Relaxed structures: amorphous W74Ta26

A learned potential made each cell by melting and quenching, and DFT then relaxed it at 0 K.

A cell of the glass, with its volume free (26 Ta and 74 W atoms), relaxed in r2SCAN:
100
Lattice="11.9415 0 0 0 11.9415 0 0 0 11.9415" pbc="T T T"
Ta 4.839 6.452 0.003
W 1.127 2.335 0.104
Ta 8.019 7.346 0.142
Ta 9.428 4.767 0.252
W 10.45 9.247 0.332
W 3.418 4.003 0.575
W 3.258 8.712 0.599
W 10.13 1.944 0.724
W 7.668 10.145 0.711
Ta 0.496 5.004 0.773
W 5.279 11.504 0.86
W 0.826 7.828 1.222
W 3.038 1.056 1.47
W 5.495 2.475 1.507
W 10.373 6.845 1.741
W 5.669 8.264 1.843
W 8.014 3.369 2.011
W 3.024 6.133 2.013
Ta 10.143 11.19 2.054
Ta 7.589 0.564 2.172
W 1.127 10.499 2.201
W 0.229 1.326 2.369
W 7.838 5.899 2.52
W 10.738 4.045 2.842
W 5.42 5.085 2.85
W 8.52 8.549 2.821
Ta 3.766 10.343 2.893
Ta 1.495 3.611 3.093
W 0.556 6.254 3.401
W 9.666 1.5 3.495
Ta 6.526 10.248 3.53
W 5.16 0.634 3.568
W 3.979 3.106 3.576
W 2.398 8.153 3.565
Ta 11.276 8.929 3.652
Ta 2.394 0.768 4.047
W 6.706 2.734 4.163
W 9.962 6.293 4.269
Ta 5.139 7.394 4.343
W 11.641 11.671 4.532
W 8.982 10.786 4.614
W 9.222 3.701 4.955
Ta 2.878 5.726 4.955
W 11.765 2.223 5.216
W 1.738 10.035 5.154
W 7.267 5.763 5.293
W 9.238 8.324 5.633
W 0.114 4.737 5.681
W 2.42 3.2 5.772
W 4.267 10.819 5.786
W 6.424 9.149 5.928
W 9.231 1.013 6.037
W 4.71 1.673 6.025
W 0.308 7.373 5.999
W 5.055 4.375 6.102
W 3.136 8.266 6.487
W 11.36 9.953 6.522
W 6.618 0.013 6.653
Ta 1.957 0.577 6.708
W 9.592 5.789 6.795
W 7.497 2.806 6.851
W 5.045 6.72 7.243
Ta 8.659 10.324 7.442
W 11.323 0.439 7.569
Ta 10.145 3.245 7.728
W 7.689 7.584 7.675
W 2.53 5.536 7.768
W 0.788 2.93 7.897
W 3.404 2.667 8.213
Ta 10.369 8.084 8.239
W 2.337 10.243 8.183
W 4.31 0.104 8.321
Ta 6.913 4.869 8.253
W 11.835 5.623 8.375
W 5.542 9.493 8.361
W 1.025 8.016 8.586
W 8.675 0.684 8.719
W 6.005 2.283 8.931
Ta 3.593 7.912 9.541
W 11.062 10.437 9.497
W 1.7 0.657 9.627
W 4.383 4.816 9.605
Ta 9.048 5.884 9.606
W 6.343 6.964 9.792
W 6.401 11.438 9.888
W 11.04 1.429 10.025
Ta 8.352 9.197 10.028
Ta 8.597 2.967 10.082
W 1.941 3.88 10.124
W 11.281 4.025 10.42
Ta 3.578 10.815 10.695
Ta 4.149 1.788 10.917
W 11.069 7.093 10.936
W 1.185 9.372 10.885
W 1.98 6.399 10.992
W 5.685 9.087 11.201
W 9.236 11.805 11.303
Ta 6.493 4.317 11.407
W 7.035 1.393 11.554
Ta 0.204 11.698 11.916

A cell of the glass, with its volume free (26 Ta and 74 W atoms), relaxed in r2SCAN:
100
Lattice="11.9448 0 0 0 11.9448 0 0 0 11.9448" pbc="T T T"
W 11.025 6.664 0.016
Ta 6.258 7.814 0.07
W 10.728 1.879 0.34
Ta 8.373 3.074 0.298
W 6.047 5.172 0.748
W 3.219 0.951 0.776
W 1.308 8.619 0.756
W 10.46 9.421 1.007
W 8.354 0.329 1.118
W 3.651 3.633 1.414
Ta 1.638 5.557 1.358
W 6.014 2.375 1.514
W 10.816 4.521 1.547
W 8.904 6.98 1.568
Ta 7.798 9.666 1.573
W 5.439 11.589 1.691
W 11.452 0.061 1.801
W 4.632 9.074 2.03
W 4.131 6.333 2.233
W 1.157 2.181 2.478
W 8.172 4.635 2.471
W 11.631 7.258 2.452
W 2.282 11.248 2.538
W 6.761 7.251 2.862
W 9.913 2.311 2.974
W 11.896 9.902 3.174
W 4.291 1.559 3.335
W 2.35 8.214 3.367
W 9.419 11.344 3.479
W 5.616 4.472 3.612
Ta 9.356 8.53 3.827
Ta 7.166 1.126 3.878
W 2.842 3.661 3.906
Ta 6.522 10.232 4.014
Ta 10.357 5.55 4.157
W 0.051 0.52 4.305
Ta 1.334 5.714 4.251
W 3.925 10.54 4.588
W 8.022 3.481 4.702
Ta 5.04 7.847 4.672
W 0.025 3.309 4.923
W 0.096 7.892 5.002
W 7.681 6.228 5.118
W 2.574 1.104 5.16
Ta 1.403 10.35 5.362
W 9.97 1.42 5.551
W 3.967 5.461 5.62
W 4.96 2.828 5.778
Ta 10.667 10.309 5.918
W 8.093 11.228 6.04
W 7.657 8.633 6.136
W 5.415 0.315 6.27
Ta 2.801 8.042 6.295
W 10.014 7.355 6.468
W 2.096 3.71 6.562
W 9.492 4.628 6.606
W 0.259 5.673 6.845
W 5.414 9.748 6.825
Ta 7.897 2.075 6.945
W 6.586 4.597 6.968
Ta 0.635 1.041 7.094
W 5.468 7.023 7.258
Ta 2.952 10.834 7.424
W 3.363 1.618 7.768
W 0.375 8.217 7.762
W 9.849 0.183 7.957
W 10.74 3 8.039
W 8.076 6.664 8.144
Ta 4.308 4.216 8.331
W 9.535 9.304 8.382
W 5.934 2.033 8.56
W 2.971 6.477 8.631
W 0.061 10.708 8.65
W 7.284 11.598 8.617
W 6.981 9.043 9.008
W 1.575 3.484 9.125
W 8.363 4.143 9.122
Ta 10.499 6.235 9.106
W 4.436 8.758 9.291
W 4.763 11.505 9.284
Ta 2.133 0.337 9.831
Ta 5.823 6.234 9.799
W 1.981 9.068 9.801
Ta 11.556 1.218 9.881
W 8.795 1.719 9.961
Ta 1.058 6.166 10.341
W 11.395 8.742 10.398
Ta 3.933 2.252 10.517
W 6.197 3.655 10.586
W 10.811 3.978 10.716
W 9.205 11.018 10.797
W 8.784 8.259 10.899
W 3.536 4.86 11.028
W 6.445 0.943 11.181
W 8.469 5.623 11.339
W 6.341 10.366 11.35
Ta 3.492 7.413 11.595
W 0.535 11.006 11.603
Ta 1.307 2.9 11.745
Ta 3.526 10.33 11.772

A cell of the glass, with its volume free (26 Ta and 74 W atoms), relaxed in r2SCAN:
100
Lattice="11.9325 0 0 0 11.9325 0 0 0 11.9325" pbc="T T T"
W 5.367 4.232 0.06
W 6.648 6.731 0.089
W 1.677 8.67 0.31
Ta 3.031 11.299 0.291
W 4.655 8.787 0.743
W 5.074 1.176 0.844
W 7.601 11.684 0.82
W 10.059 4.195 0.939
Ta 10.906 1.596 1.004
W 0.372 6.144 1.02
W 9.313 6.912 0.975
W 7.696 2.479 1.322
Ta 0.18 10.889 1.255
W 1.94 1.671 1.521
Ta 2.713 4.566 1.486
W 9.531 9.669 1.776
W 5.117 6.193 2.145
W 5.26 10.836 2.149
W 7.623 5.168 2.21
W 7.1 8.346 2.198
Ta 2.648 7.234 2.268
W 0.22 3.621 2.419
W 11.846 8.175 2.544
Ta 4.891 3.356 2.644
W 9.39 0.144 2.804
Ta 2.382 10.041 2.756
W 6.404 1.063 3.27
W 9.538 2.81 3.271
W 10.519 5.678 3.293
W 0.267 0.938 3.398
Ta 3.57 0.559 3.638
W 7.473 10.461 3.715
W 9.254 7.986 3.821
Ta 4.734 8.6 3.769
W 2.322 2.997 4.07
W 0.999 5.688 4.098
W 7.225 3.382 4.243
W 11.622 10.265 4.171
Ta 3.53 5.639 4.505
W 6.061 5.928 4.726
W 1.964 8.187 4.842
W 11.641 3.162 4.984
W 10.46 0.703 5.332
Ta 8.598 5.716 5.345
Ta 4.814 2.74 5.41
W 7.052 8.378 5.381
W 11.39 7.89 5.528
Ta 5.415 11.093 5.51
W 7.573 0.849 5.573
W 9.266 10.251 5.701
W 2.549 10.517 5.662
Ta 1.004 0.831 6.137
W 9.086 3.092 6.145
W 4.41 8.112 6.295
Ta 11.2 5.377 6.407
W 2.059 3.714 6.7
Ta 3.516 0.928 6.924
W 6.746 4.109 6.904
W 1.833 6.332 7.022
W 9.177 7.895 7.016
W 4.412 5.184 7.099
W 11.558 10.202 7.081
W 6.697 6.831 7.518
W 9.144 0.43 7.562
W 11.169 2.708 7.605
W 1.789 8.793 7.732
Ta 6.113 0.66 8.056
Ta 7.185 9.846 8.13
W 4.424 10.275 8.072
Ta 9.103 5.147 8.332
W 1.906 11.325 8.446
W 4.617 2.929 8.62
Ta 11.288 7.489 8.581
W 7.911 2.669 8.727
Ta 3.866 7.24 8.713
W 11.313 0.296 8.929
W 1.618 2.187 8.911
W 0.366 4.708 8.854
W 9.738 9.821 9.136
W 6.028 5.348 9.603
W 3.102 4.687 9.702
W 3.888 0.546 9.876
Ta 8.456 7.336 9.89
W 8.24 0.064 9.979
W 5.832 8.319 10.014
W 0.466 9.899 10.109
Ta 10.319 2.586 10.227
W 1.377 6.922 10.194
W 3.247 9.404 10.229
Ta 10.681 5.704 10.731
W 6.469 2.006 10.778
W 5.765 10.979 10.814
W 0.914 0.798 11.027
Ta 8.111 4.495 11.118
W 3.321 2.604 11.414
W 3.799 6.656 11.438
W 7.916 9.377 11.432
Ta 0.726 3.696 11.507
W 10.849 8.459 11.526
W 10.216 11.332 11.475

A cell of the glass, with its volume free (26 Ta and 74 W atoms), relaxed in r2SCAN:
100
Lattice="11.941 0 0 0 11.941 0 0 0 11.941" pbc="T T T"
Ta 2.157 7.564 0.24
W 7.192 8.95 0.17
W 0.178 9.827 0.28
W 9.258 10.992 0.465
W 1.364 4.558 0.654
W 3.998 9.981 0.675
Ta 5.839 2.568 0.778
W 11.319 0.567 0.927
Ta 6.376 11.506 0.927
W 10.776 3.459 1.102
W 1.414 1.978 1.544
W 4.893 7.513 1.548
W 10.009 8.423 1.462
W 8.596 1.341 1.625
W 3.852 0.6 1.689
W 9.322 5.44 2.11
W 3.633 3.332 2.197
W 5.998 4.924 2.283
W 7.563 7.579 2.299
W 11.881 6.1 2.409
W 0.807 8.545 2.449
W 1.393 11.295 2.57
Ta 3.027 5.877 2.934
W 8.15 10.263 2.932
W 10.752 10.76 2.917
W 5.555 9.886 3.007
Ta 6.003 1.099 3.375
W 11.109 2.037 3.352
W 1.098 3.96 3.39
W 8.242 3.316 3.455
Ta 3.067 8.682 3.815
W 5.413 7.038 4.049
Ta 10.287 7.891 4.021
Ta 2.401 1.635 4.113
W 8.904 0.53 4.285
Ta 7.915 5.977 4.339
W 3.682 11.224 4.703
Ta 5.536 4.183 4.786
Ta 10.569 5.114 4.885
W 1.186 6.84 4.889
W 7.483 8.631 4.948
W 0.641 9.866 4.875
W 11.507 0.385 5.352
W 6.683 11.304 5.446
Ta 9.686 10.077 5.626
W 4.724 1.518 5.811
W 4.941 9.098 5.771
W 7.287 2.022 5.896
W 9.85 2.494 5.887
Ta 0.43 3.134 5.895
Ta 2.979 3.805 6.025
Ta 3.712 6.54 6.277
W 8.186 4.465 6.41
W 1.974 0.816 6.632
W 11.51 7.987 6.642
Ta 6.446 6.699 6.744
W 9.042 7.108 6.81
Ta 2.291 9.075 6.937
W 1.13 5.94 7.428
Ta 9.133 0.184 7.453
W 5.79 3.81 7.471
W 7.106 9.759 7.541
W 0.047 10.812 7.458
W 10.733 4.632 7.71
Ta 4.322 11.173 7.669
W 6.454 0.817 8.198
W 11.23 1.697 8.208
W 4.855 8.477 8.347
Ta 9.802 9.371 8.301
Ta 3.911 2.013 8.364
W 1.322 3.134 8.523
W 8.516 2.738 8.581
W 3.388 4.556 8.841
W 1.877 0.356 9.125
W 8.079 5.259 9.117
W 10.399 6.767 9.211
W 5.442 5.984 9.26
W 2.882 7.086 9.295
Ta 0.537 8.533 9.447
W 7.541 7.867 9.514
W 8.387 10.941 9.9
W 2.942 9.886 10.016
W 5.868 3.329 10.051
W 1.058 5.417 10.102
W 5.875 10.329 10.102
W 11.29 11.298 10.103
W 10.66 4.142 10.299
Ta 4.531 0.529 10.731
W 7.264 1.088 10.828
W 9.821 1.49 10.756
W 0.42 2.141 10.884
W 9.895 8.856 10.876
W 4.837 7.998 10.984
W 2.995 2.673 11.132
W 8.965 6.394 11.639
Ta 8.26 3.642 11.662
Ta 1.907 11.818 11.744
Ta 3.95 5.191 11.846
W 6.515 5.82 11.805
W 11.523 6.763 11.827

A cell of the glass, with its volume free (26 Ta and 74 W atoms), relaxed in r2SCAN:
100
Lattice="11.9369 0 0 0 11.9369 0 0 0 11.9369" pbc="T T T"
Ta 9.467 8.54 0.018
Ta 2.448 7.876 0.084
W 3.518 1.276 0.314
W 4.037 3.913 0.268
W 2.905 10.686 0.349
Ta 4.961 6.532 0.67
Ta 7.987 1.226 0.833
W 7.795 6.132 0.77
W 6.825 8.614 1.14
W 10.33 5.721 1.29
W 1.415 5.292 1.431
W 5.662 11.361 1.383
W 0.796 0.411 1.461
Ta 6.593 3.939 1.464
W 11.923 7.652 1.809
W 8.444 10.677 1.769
W 9.247 3.439 1.892
W 10.994 10.184 2.01
W 11.789 3.212 2.076
W 2.483 2.724 2.261
W 4.289 9.12 2.266
W 1.58 9.62 2.341
W 10.327 0.861 2.422
W 5.23 1.903 2.484
Ta 9.153 7.956 2.717
W 4.09 4.795 2.82
Ta 3.048 11.907 2.981
W 2.545 7.043 3.071
Ta 6.149 6.749 3.243
Ta 7.641 0.963 3.703
W 6.989 9.583 3.653
W 8.491 5.162 3.755
Ta 11.282 5.899 4.044
W 6.142 3.895 4.241
Ta 0.942 1.796 4.279
Ta 9.508 10.698 4.314
W 1.738 4.466 4.374
W 11.78 8.624 4.389
W 0.425 11.129 4.393
W 5.145 11.198 4.456
W 3.832 2.53 4.73
W 10.325 2.62 4.741
Ta 3.023 9.225 4.766
W 8.813 8.047 5.236
Ta 4.082 6.026 5.351
W 2.674 0.168 5.714
W 6.117 1.258 5.849
W 7.05 5.966 5.83
W 5.751 8.444 5.767
W 1.42 6.868 5.939
Ta 8.081 3.224 6.018
W 9.723 5.353 6.315
W 7.294 10.531 6.282
W 0.041 4.001 6.402
W 11.806 1.043 6.596
W 1.397 9.74 6.759
Ta 10.39 10.287 6.754
W 2.341 2.763 6.859
Ta 5.223 3.995 6.945
W 11.023 7.609 6.894
W 8.792 0.729 7.006
W 4.275 10.694 7.164
W 3.463 8.06 7.36
W 4.416 1.407 7.735
W 8.184 7.826 7.686
W 2.527 5.276 7.762
Ta 5.572 6.523 7.99
W 1.953 0.264 8.297
W 7.888 5.11 8.366
Ta 6.948 2.662 8.564
W 9.846 3.21 8.591
W 6.514 11.89 8.557
W 11.473 5.605 8.661
W 5.788 9.249 8.66
W 10.809 0.643 8.903
W 0.015 10.263 8.902
Ta 0.683 2.929 9.045
Ta 1.262 7.694 9.002
Ta 8.657 10.329 9.004
W 10.337 8.309 9.485
Ta 3.605 3.069 9.588
W 2.824 9.734 9.558
W 8.519 1.071 10.019
W 4.007 6.934 9.975
W 4.306 11.716 10.126
W 7.13 7.672 10.344
W 9.288 5.985 10.403
W 6.111 4.862 10.486
Ta 1.98 5.225 10.518
W 1.123 0.276 10.728
Ta 5.942 1.806 11.059
W 8.408 3.603 11.126
W 11.267 4.285 11.204
W 11.822 6.866 11.224
W 7.189 10.783 11.194
Ta 4.933 9.185 11.346
W 0.388 9.592 11.53
W 10.187 11.235 11.499
W 10.706 1.831 11.609
W 1.421 2.765 11.713
